Relaxed structures from a DFT study of a free-standing (011) film of 8 cation layers cut from monoclinic (P21/c) Hf0.5Zr0.5O2; Hf and Zr in alternate planes, bare

They can include metastable forms, forms that only their symmetry keeps from distorting, and reference structures, such as a clean host or a free molecule. Many lattices were held, and may come from another functional. Learned potentials proposed many of the starting structures, and made any amorphous part.

A film (8 Hf, 32 O and 8 Zr atoms), relaxed in r2SCAN+rVV10:
48
Lattice="5.1073 0 0 0.8419 7.3607 0 0 0 27.4" pbc="T T F"
O 3.423 0.097 7.008
O 0.803 2.784 7.16
O 1.637 6.334 7.307
Zr 2.123 4.322 7.546
Hf 1.767 0.896 7.652
O 4.041 4.783 8.009
O 2.959 2.496 8.289
Zr 5.04 6.537 8.61
O 0.169 1.042 9.098
Hf 4.697 3.05 9.102
O 1.144 4.588 9.25
O 3.304 7.356 9.389
O 3.529 3.767 10.659
O 5.724 6.483 10.857
Zr 1.314 0.635 10.978
O 0.71 2.702 10.981
Hf 1.768 4.646 11.3
O 3.112 1.202 11.828
O 2.907 6.203 11.929
Zr 4.231 2.798 12.479
O 5.299 4.74 12.768
Hf 4.677 6.781 12.765
O 0.281 0.925 12.908
O 2.468 3.675 13.043
O 2.668 0.071 14.348
O 4.881 2.825 14.542
O 5.81 6.398 14.646
Zr 1.329 4.336 14.656
Hf 0.923 0.961 14.949
O 3.124 4.879 15.478
O 2.072 2.527 15.592
Zr 4.224 6.475 16.113
O 4.452 1.084 16.436
Hf 3.843 3.123 16.459
O 5.393 4.62 16.594
O 2.446 7.336 16.729
O 2.691 3.784 18.025
O 4.864 6.515 18.172
Zr 0.467 0.724 18.327
O 4.987 2.744 18.328
Hf 0.956 4.594 18.774
O 2.229 1.239 19.096
O 1.977 6.302 19.395
Zr 3.393 2.881 19.816
Hf 3.882 6.791 19.846
O 4.396 4.818 20.117
O 4.348 0.944 20.288
O 1.718 3.636 20.392
